Relaxed structures: P63/mcm Y5Si3(0001) on Fm-3m Au(100)

2 cells of Y5Si3(0001) on 15 of Au(100), with [11-20] along [011]; the film is strained by +3.4% and −0.5% in the plane and −0.9% along its normal. The learned potential PET-MAD placed the film on the substrate, for up to three pairs of terminations. DFT then relaxed up to 6 Å on each side of the interface, with the rest of the substrate held and the rest of the film rigid, and the same atoms of each slab alone.

The interface (90 Au, 24 Si and 40 Y atoms), relaxed in r2SCAN+rVV10:
154
Lattice="8.722 0 0 0 14.5368 0 0 0 35.84" pbc="T T F"
Au 1.456 1.448 6.603
Au 4.364 1.448 6.603
Au 7.271 1.448 6.603
Au 1.456 4.355 6.603
Au 4.364 4.355 6.603
Au 7.271 4.355 6.603
Au 1.456 7.262 6.603
Au 4.364 7.262 6.603
Au 7.271 7.262 6.603
Au 1.456 10.17 6.603
Au 4.364 10.17 6.603
Au 7.271 10.17 6.603
Au 1.456 13.077 6.603
Au 4.364 13.077 6.603
Au 7.271 13.077 6.603
Au 0.001 2.9 8.64
Au 2.908 2.9 8.64
Au 5.816 2.9 8.64
Au 0.001 5.807 8.64
Au 2.908 5.807 8.64
Au 5.816 5.807 8.64
Au 0.001 8.715 8.64
Au 2.908 8.715 8.64
Au 5.816 8.715 8.64
Au 0.001 11.622 8.64
Au 2.908 11.622 8.64
Au 5.816 11.622 8.64
Au 0.001 14.529 8.64
Au 2.908 14.529 8.64
Au 5.816 14.529 8.64
Au 1.46 1.457 10.708
Au 4.368 1.457 10.708
Au 7.275 1.457 10.708
Au 1.46 4.364 10.708
Au 4.368 4.364 10.708
Au 7.275 4.364 10.708
Au 1.46 7.271 10.708
Au 4.368 7.271 10.708
Au 7.275 7.271 10.708
Au 1.46 10.179 10.708
Au 4.368 10.179 10.708
Au 7.275 10.179 10.708
Au 1.46 13.086 10.708
Au 4.368 13.086 10.708
Au 7.275 13.086 10.708
Au 5.833 0.007 12.715
Au 0.065 2.867 12.722
Au 5.774 2.903 12.746
Au 2.955 5.798 12.718
Au 5.784 5.833 12.658
Au 0.128 5.918 12.668
Au 5.836 8.716 12.733
Au 5.737 11.615 12.665
Au 2.861 14.453 12.724
Au 2.913 8.69 12.82
Au 0.025 8.755 12.817
Au 2.821 11.539 12.808
Au 0.015 11.623 12.755
Au 0.001 14.505 12.79
Au 2.906 2.904 12.982
Au 7.379 4.659 14.45
Au 7.139 10.264 14.687
Au 7.097 13.018 14.714
Au 4.334 0.992 14.799
Au 4.642 7.229 14.794
Au 4.282 12.821 14.811
Au 7.347 1.491 14.859
Au 1.503 7.135 14.856
Au 4.325 10.001 14.939
Au 7.419 7.367 15.019
Au 1.483 0.775 15.063
Au 1.347 9.898 15.123
Au 1.204 12.632 15.15
Au 3.105 4.848 15.271
Au 0.841 3.374 15.403
Au 5.326 3.37 15.546
Au 3.112 2.241 16.966
Au 3.134 11.542 16.958
Au 7.841 14.233 16.995
Au 3.28 6.934 17.115
Au 7.679 9.315 17.115
Au 7.531 4.385 17.17
Au 6.215 11.774 17.315
Au 4.701 14.036 17.507
Au 0.31 6.895 17.644
Au 6.248 6.876 17.59
Au 1.979 14.181 17.645
Au 6.055 1.851 17.758
Au 1.707 4.595 17.843
Au 1.768 9.205 17.842
Y 4.76 9.321 18.001
Y 0.344 11.746 18.034
Y 0.316 2.048 18.131
Y 4.667 4.496 18.182
Y 3.587 12.367 19.842
Y 6.797 14.154 19.805
Y 3.598 1.393 19.856
Si 6.431 11.215 19.885
Y 7.981 5.112 19.994
Y 2.471 6.906 19.988
Si 5.522 6.892 20.04
Y 8 8.664 19.975
Si 1.142 14.15 20.016
Si 6.431 2.563 20.121
Si 2.076 3.938 20.213
Si 2.078 9.853 20.223
Y 0.279 1.98 21.512
Y 4.687 4.485 21.526
Y 4.745 9.334 21.461
Y 0.203 11.784 21.467
Si 2.944 2.479 23.05
Si 2.941 11.288 22.999
Y 5.715 1.397 23.063
Si 7.316 4.024 23.073
Y 1.369 5.107 23.098
Si 3.734 6.904 23.073
Y 6.887 6.891 23.111
Y 1.373 8.679 23.087
Si 7.311 9.762 23.072
Y 5.707 12.381 23.077
Y 2.519 14.149 23.055
Si 8.068 14.148 23.105
Y 0.3 2.03 24.669
Y 4.666 4.479 24.671
Y 4.661 9.299 24.669
Y 0.305 11.747 24.671
Y 3.578 1.44 26.219
Si 6.344 2.451 26.239
Si 1.982 4.056 26.237
Y 7.94 5.071 26.22
Y 2.481 6.887 26.215
Si 5.648 6.889 26.246
Y 7.939 8.708 26.219
Si 1.983 9.72 26.239
Si 6.343 11.324 26.237
Y 3.579 12.339 26.22
Si 1.287 14.157 26.246
Y 6.842 14.155 26.215
Y 0.306 2.008 27.942
Y 4.666 4.497 27.945
Y 4.667 9.276 27.942
Y 0.305 11.766 27.945
Si 3.055 2.334 29.131
Si 7.417 4.168 29.128
Si 7.416 9.602 29.131
Si 3.056 11.436 29.128
Y 5.83 1.587 29.188
Y 1.468 4.925 29.191
Si 3.524 6.887 29.17
Y 6.673 6.886 29.232
Y 1.469 8.855 29.188
Y 5.83 12.194 29.191
Y 2.312 14.155 29.232
Si 7.885 14.156 29.17

The strained slab of P63/mcm Y5Si3(0001) alone (24 Si and 40 Y atoms), relaxed in r2SCAN+rVV10:
64
Lattice="8.722 0 0 0 14.5368 0 0 0 24" pbc="T T F"
Y 0.245 1.955 6.529
Y 4.603 4.546 6.528
Y 4.606 9.224 6.529
Y 0.242 11.815 6.528
Si 6.36 2.503 7.901
Si 2 3.996 7.901
Si 1.999 9.771 7.901
Si 6.361 11.265 7.901
Si 5.586 6.884 8.012
Si 1.225 14.153 8.013
Y 3.538 1.474 8.322
Y 7.901 5.028 8.319
Y 2.538 6.884 8.287
Y 7.899 8.742 8.322
Y 3.54 12.296 8.319
Y 6.899 14.153 8.287
Y 0.316 2.05 9.653
Y 4.677 4.451 9.653
Y 4.678 9.318 9.653
Y 0.316 11.719 9.653
Si 2.965 2.458 11.236
Si 7.326 4.042 11.234
Si 3.688 6.884 11.219
Si 7.326 9.726 11.236
Si 2.965 11.31 11.234
Si 8.049 14.152 11.219
Y 5.729 1.417 11.319
Y 1.368 5.082 11.319
Y 6.849 6.884 11.319
Y 1.368 8.685 11.319
Y 5.729 12.35 11.319
Y 2.488 14.152 11.319
Y 0.285 2.026 12.843
Y 4.652 4.474 12.845
Y 4.646 9.294 12.843
Y 0.29 11.743 12.845
Y 3.564 1.436 14.393
Si 6.329 2.447 14.414
Si 1.968 4.052 14.411
Y 7.925 5.067 14.394
Y 2.467 6.883 14.39
Si 5.634 6.885 14.42
Y 7.925 8.704 14.393
Si 1.968 9.715 14.414
Si 6.329 11.32 14.411
Y 3.564 12.335 14.394
Si 1.273 14.153 14.42
Y 6.828 14.151 14.39
Y 0.292 2.003 16.117
Y 4.652 4.493 16.119
Y 4.653 9.272 16.117
Y 0.291 11.761 16.119
Si 3.04 2.33 17.306
Si 7.402 4.164 17.303
Si 3.51 6.883 17.345
Si 7.402 9.598 17.306
Si 3.042 11.432 17.303
Si 7.871 14.151 17.345
Y 5.815 1.582 17.362
Y 1.454 4.921 17.366
Y 6.658 6.882 17.406
Y 1.454 8.851 17.362
Y 5.815 12.189 17.366
Y 2.297 14.15 17.406

The interface (90 Au, 24 Si and 40 Y atoms), relaxed in r2SCAN+rVV10:
154
Lattice="8.722 0 0 0 14.5368 0 0 0 38.4" pbc="T T F"
Au 1.456 1.448 7.33
Au 4.364 1.448 7.33
Au 7.271 1.448 7.33
Au 1.456 4.355 7.33
Au 4.364 4.355 7.33
Au 7.271 4.355 7.33
Au 1.456 7.262 7.33
Au 4.364 7.262 7.33
Au 7.271 7.262 7.33
Au 1.456 10.17 7.33
Au 4.364 10.17 7.33
Au 7.271 10.17 7.33
Au 1.456 13.077 7.33
Au 4.364 13.077 7.33
Au 7.271 13.077 7.33
Au 0.001 2.9 9.367
Au 2.908 2.9 9.367
Au 5.816 2.9 9.367
Au 0.001 5.807 9.367
Au 2.908 5.807 9.367
Au 5.816 5.807 9.367
Au 0.001 8.715 9.367
Au 2.908 8.715 9.367
Au 5.816 8.715 9.367
Au 0.001 11.622 9.367
Au 2.908 11.622 9.367
Au 5.816 11.622 9.367
Au 0.001 14.529 9.367
Au 2.908 14.529 9.367
Au 5.816 14.529 9.367
Au 1.46 1.457 11.435
Au 4.368 1.457 11.435
Au 7.275 1.457 11.435
Au 1.46 4.364 11.435
Au 4.368 4.364 11.435
Au 7.275 4.364 11.435
Au 1.46 7.271 11.435
Au 4.368 7.271 11.435
Au 7.275 7.271 11.435
Au 1.46 10.179 11.435
Au 4.368 10.179 11.435
Au 7.275 10.179 11.435
Au 1.46 13.086 11.435
Au 4.368 13.086 11.435
Au 7.275 13.086 11.435
Au 8.672 0.008 13.446
Au 8.703 2.928 13.442
Au 2.995 2.954 13.396
Au 2.881 8.701 13.44
Au 2.956 14.452 13.427
Au 5.856 2.916 13.489
Au 2.88 5.832 13.495
Au 5.846 5.838 13.484
Au 0.043 5.862 13.484
Au 0.094 8.739 13.53
Au 5.838 8.717 13.469
Au 2.792 11.605 13.504
Au 5.758 11.626 13.497
Au 8.699 11.63 13.491
Au 5.802 14.519 13.488
Au 1.619 1.482 15.239
Au 4.176 10.157 15.412
Au 4.38 1.439 15.491
Au 1.503 4.273 15.46
Au 4.38 4.446 15.538
Au 7.353 4.425 15.545
Au 4.202 7.215 15.492
Au 7.418 7.291 15.519
Au 7.372 10.17 15.456
Au 1.263 13.208 15.547
Au 7.289 1.428 15.57
Au 7.111 13.036 15.555
Au 4.08 12.966 15.653
Au 1.769 8.75 16.043
Au 0.875 6.39 17.071
Au 5.655 8.699 17.241
Au 0.876 11.081 17.185
Au 5.766 3.076 17.441
Au 5.47 14.335 17.526
Au 0.569 1.202 17.604
Au 4.152 11.277 17.947
Au 0.041 3.91 18.012
Au 2.881 4.342 17.976
Y 6.439 5.914 18.054
Au 6.854 10.988 18.128
Au 3.414 1.679 18.189
Au 3.591 6.985 18.192
Au 8.313 8.512 18.239
Au 8.115 13.342 18.154
Y 2.401 13.507 18.35
Au 2.257 9.307 18.867
Au 7.027 1.401 19.193
Y 1.242 5.744 20.087
Si 7.565 3.776 20.195
Y 5.551 9.159 20.178
Y 0.14 11.002 20.236
Y 5.675 12.924 20.183
Y 4.537 3.619 20.265
Si 3.253 11.145 20.304
Y 1.248 2.031 20.355
Si 3.925 0.798 20.527
Si 4.12 6.539 20.539
Si 8.505 13.963 20.528
Si 8.278 8.1 20.661
Y 2.313 8.65 21.734
Y 6.659 6.006 21.757
Y 2.303 13.376 21.821
Y 6.633 1.375 21.916
Y 3.327 5.517 23.338
Si 4.916 8.122 23.34
Si 0.561 0.896 23.401
Y 3.342 1.929 23.426
Y 0.16 3.768 23.43
Si 0.582 6.623 23.366
Y 7.688 9.206 23.365
Si 1.346 10.993 23.403
Y 4.515 10.995 23.358
Y 7.719 12.791 23.389
Si 4.949 13.863 23.394
Si 5.694 3.727 23.452
Y 6.65 1.325 24.988
Y 6.646 6.145 24.986
Y 2.289 8.593 24.988
Y 2.284 13.413 24.986
Y 1.214 1.937 26.537
Y 4.439 3.728 26.517
Y 1.215 5.53 26.526
Y 5.575 9.205 26.537
Y 0.078 10.996 26.517
Y 5.576 12.798 26.526
Si 3.938 0.881 26.585
Si 7.637 3.773 26.577
Si 4.005 6.548 26.57
Si 8.299 8.149 26.585
Si 3.276 11.041 26.577
Si 8.366 13.816 26.57
Y 6.652 1.331 28.027
Y 2.291 8.599 28.027
Y 6.635 6.12 28.293
Y 2.274 13.388 28.293
Y 3.334 1.851 29.493
Y 0.095 3.79 29.517
Y 3.427 5.522 29.48
Y 7.695 9.12 29.493
Y 4.456 11.059 29.517
Y 7.788 12.791 29.48
Si 0.726 6.633 29.632
Si 5.087 13.901 29.632
Si 0.456 0.951 29.651
Si 5.664 3.593 29.664
Si 4.817 8.219 29.651
Si 1.302 10.861 29.664
Y 6.653 1.301 31.082
Y 2.292 8.57 31.082

The strained slab of P63/mcm Y5Si3(0001) alone (24 Si and 40 Y atoms), relaxed in r2SCAN+rVV10:
64
Lattice="8.722 0 0 0 14.5368 0 0 0 25.6" pbc="T T F"
Y 6.676 6.203 6.632
Y 2.315 13.472 6.632
Si 3.868 0.882 8.096
Si 7.665 3.899 8.074
Si 4.144 6.528 8.065
Si 8.229 8.151 8.096
Si 3.304 11.167 8.073
Si 8.505 13.797 8.066
Y 1.155 1.941 8.303
Y 4.579 3.708 8.267
Y 1.241 5.676 8.284
Y 5.516 9.209 8.302
Y 0.218 10.976 8.266
Y 5.602 12.944 8.284
Y 6.694 1.37 9.511
Y 2.333 8.639 9.511
Y 6.676 6.175 9.744
Y 2.315 13.442 9.743
Si 0.592 0.94 11.216
Si 5.705 3.737 11.203
Y 3.393 5.569 11.245
Si 0.647 6.628 11.193
Si 4.953 8.209 11.216
Si 1.344 11.005 11.203
Y 7.755 12.837 11.245
Si 5.008 13.896 11.193
Y 3.383 1.962 11.263
Y 0.147 3.776 11.275
Y 7.744 9.23 11.263
Y 4.508 11.044 11.275
Y 6.676 1.36 12.806
Y 6.671 6.18 12.803
Y 2.315 8.628 12.806
Y 2.31 13.448 12.803
Y 4.464 3.762 14.335
Y 1.24 5.565 14.343
Y 0.103 11.031 14.335
Y 5.601 12.833 14.343
Si 3.963 0.916 14.403
Y 1.24 1.972 14.354
Si 7.662 3.808 14.395
Si 4.03 6.583 14.388
Si 8.324 8.184 14.403
Y 5.601 9.24 14.354
Si 3.301 11.076 14.395
Si 8.391 13.851 14.388
Y 6.678 1.365 15.845
Y 2.317 8.634 15.845
Y 6.661 6.154 16.11
Y 2.3 13.423 16.11
Y 3.359 1.886 17.31
Y 0.12 3.825 17.334
Y 3.453 5.557 17.297
Y 7.72 9.155 17.31
Y 4.481 11.093 17.334
Y 7.814 12.826 17.297
Si 0.752 6.667 17.45
Si 5.113 13.936 17.45
Si 0.481 0.986 17.468
Si 5.689 3.628 17.481
Si 4.842 8.254 17.468
Si 1.328 10.896 17.481
Y 6.678 1.336 18.9
Y 2.317 8.604 18.9

The interface (90 Au, 24 Si and 40 Y atoms), relaxed in r2SCAN+rVV10:
154
Lattice="8.722 0 0 0 14.5368 0 0 0 38.4" pbc="T T F"
Au 1.456 1.448 7.574
Au 4.364 1.448 7.574
Au 7.271 1.448 7.574
Au 1.456 4.355 7.574
Au 4.364 4.355 7.574
Au 7.271 4.355 7.574
Au 1.456 7.262 7.574
Au 4.364 7.262 7.574
Au 7.271 7.262 7.574
Au 1.456 10.17 7.574
Au 4.364 10.17 7.574
Au 7.271 10.17 7.574
Au 1.456 13.077 7.574
Au 4.364 13.077 7.574
Au 7.271 13.077 7.574
Au 0.001 2.9 9.611
Au 2.908 2.9 9.611
Au 5.816 2.9 9.611
Au 0.001 5.807 9.611
Au 2.908 5.807 9.611
Au 5.816 5.807 9.611
Au 0.001 8.715 9.611
Au 2.908 8.715 9.611
Au 5.816 8.715 9.611
Au 0.001 11.622 9.611
Au 2.908 11.622 9.611
Au 5.816 11.622 9.611
Au 0.001 14.529 9.611
Au 2.908 14.529 9.611
Au 5.816 14.529 9.611
Au 1.46 1.457 11.678
Au 4.368 1.457 11.678
Au 7.275 1.457 11.678
Au 1.46 4.364 11.678
Au 4.368 4.364 11.678
Au 7.275 4.364 11.678
Au 1.46 7.271 11.678
Au 4.368 7.271 11.678
Au 7.275 7.271 11.678
Au 1.46 10.179 11.678
Au 4.368 10.179 11.678
Au 7.275 10.179 11.678
Au 1.46 13.086 11.678
Au 4.368 13.086 11.678
Au 7.275 13.086 11.678
Au 5.726 2.905 13.631
Au 5.773 5.915 13.643
Au 0.034 2.884 13.69
Au 2.973 5.777 13.695
Au 0.062 5.855 13.673
Au 0.071 8.748 13.749
Au 0.001 11.633 13.708
Au 2.943 11.644 13.741
Au 5.738 14.48 13.728
Au 8.689 14.518 13.73
Au 2.932 2.825 13.765
Au 2.971 8.717 13.769
Au 5.827 8.773 13.765
Au 5.817 11.634 13.774
Au 2.887 14.474 13.782
Au 7.143 4.465 15.448
Au 7.047 1.516 15.59
Au 1.579 4.377 15.665
Au 7.307 7.253 15.712
Au 1.435 1.345 15.771
Au 1.632 7.144 15.769
Au 1.617 10.225 15.781
Au 7.33 10.239 15.767
Au 4.446 7.099 15.885
Au 4.438 10.118 15.914
Au 1.266 12.985 15.867
Au 4.291 13.016 15.928
Au 7.198 13.152 15.897
Au 4.29 1.328 16.024
Au 4.426 4.155 15.981
Au 8.515 3.223 17.314
Au 0.18 8.643 17.499
Au 8.352 0.499 17.797
Au 2.603 2.748 17.939
Au 6.102 5.568 17.879
Au 2.987 5.602 18.002
Au 3.025 8.511 18.016
Au 5.947 8.528 17.97
Au 5.984 11.506 17.964
Au 2.427 14.321 18.002
Au 0.16 11.397 18.145
Au 2.955 11.442 18.054
Au 5.537 14.264 18.141
Au 0.244 5.9 18.237
Au 5.812 2.778 18.267
Si 6.825 1.078 19.858
Y 0.369 2.936 20.013
Y 3.744 1.19 20.081
Si 3.125 3.985 20.095
Si 7.393 5.508 20.126
Y 4.654 6.69 20.117
Y 7.923 8.373 20.096
Y 4.619 10.145 20.125
Si 7.369 11.27 20.129
Si 3.09 12.927 20.099
Y 0.331 13.747 20.147
Si 2.311 8.4 20.362
Y 1.349 10.867 21.217
Y 5.79 3.519 21.296
Y 1.342 5.934 21.258
Y 5.739 13.282 21.28
Si 4.829 1.14 23.018
Y 7.956 1.13 23.039
Y 2.469 2.947 23.02
Si 8.408 3.987 23.03
Si 4.063 5.527 23.021
Si 0.459 8.402 23.013
Y 6.83 10.202 23.035
Si 4.061 11.282 23.017
Si 8.407 12.814 23.047
Y 2.476 13.858 23.026
Y 6.823 6.61 23.053
Y 3.588 8.404 23.085
Y 5.758 3.544 24.585
Y 1.402 5.992 24.587
Y 1.397 10.812 24.585
Y 5.763 13.261 24.587
Y 3.548 1.133 26.116
Y 0.329 2.922 26.128
Y 4.688 6.612 26.129
Y 7.909 8.401 26.116
Y 4.69 10.19 26.128
Y 0.327 13.88 26.129
Si 6.745 1.135 26.19
Si 3.087 3.97 26.19
Si 7.447 5.566 26.186
Si 2.384 8.403 26.19
Si 7.448 11.239 26.19
Si 3.086 12.834 26.186
Y 5.755 3.546 27.738
Y 1.389 5.987 27.739
Y 1.394 10.815 27.738
Y 5.75 13.255 27.739
Y 2.473 2.929 29.13
Y 6.834 6.611 29.127
Y 6.834 10.198 29.13
Y 2.473 13.879 29.127
Y 7.96 1.134 29.165
Y 3.599 8.403 29.165
Si 4.882 1.132 29.399
Si 8.37 4.052 29.436
Si 4.01 5.483 29.422
Si 0.521 8.401 29.399
Si 4.009 11.32 29.436
Si 8.371 12.752 29.422
Y 5.754 3.551 30.839
Y 1.403 5.991 30.84
Y 1.393 10.82 30.839
Y 5.764 13.259 30.84

The strained slab of P63/mcm Y5Si3(0001) alone (24 Si and 40 Y atoms), relaxed in r2SCAN+rVV10:
64
Lattice="8.722 0 0 0 14.5368 0 0 0 24" pbc="T T F"
Y 3.69 1.121 6.558
Si 6.838 1.121 6.613
Y 0.222 3.054 6.601
Y 4.583 6.458 6.601
Si 2.478 8.39 6.613
Y 8.051 8.39 6.558
Y 4.583 10.322 6.601
Y 0.222 13.726 6.601
Si 2.999 3.866 6.673
Si 7.36 5.645 6.673
Si 7.36 11.135 6.673
Si 2.999 12.913 6.673
Y 5.726 3.508 7.834
Y 1.365 6.003 7.835
Y 1.365 10.777 7.834
Y 5.726 13.272 7.835
Si 4.789 1.121 9.585
Y 7.937 1.122 9.572
Y 2.441 2.923 9.577
Si 8.397 3.989 9.588
Si 4.036 5.522 9.587
Y 6.803 6.588 9.578
Si 0.428 8.39 9.585
Y 3.576 8.39 9.572
Y 6.802 10.191 9.577
Si 4.036 11.258 9.588
Si 8.397 12.79 9.587
Y 2.441 13.856 9.578
Y 5.734 3.532 11.158
Y 1.378 5.98 11.159
Y 1.373 10.8 11.158
Y 5.739 13.248 11.159
Y 3.524 1.121 12.688
Y 0.304 2.91 12.7
Y 4.663 6.599 12.701
Y 7.885 8.389 12.688
Y 4.665 10.178 12.7
Y 0.302 13.868 12.701
Si 6.721 1.122 12.762
Si 3.063 3.958 12.762
Si 7.423 5.553 12.758
Si 2.36 8.391 12.762
Si 7.424 11.226 12.762
Si 3.062 12.822 12.758
Y 5.731 3.534 14.31
Y 1.365 5.974 14.311
Y 1.37 10.803 14.31
Y 5.726 13.243 14.311
Y 7.936 1.122 15.737
Y 2.448 2.917 15.702
Y 6.809 6.599 15.699
Y 3.575 8.39 15.737
Y 6.809 10.185 15.702
Y 2.448 13.867 15.699
Si 4.858 1.12 15.971
Si 8.346 4.04 16.008
Si 3.986 5.471 15.994
Si 0.497 8.388 15.971
Si 3.985 11.308 16.008
Si 8.347 12.739 15.994
Y 5.729 3.539 17.411
Y 1.379 5.978 17.412
Y 1.368 10.807 17.411
Y 5.74 13.247 17.412
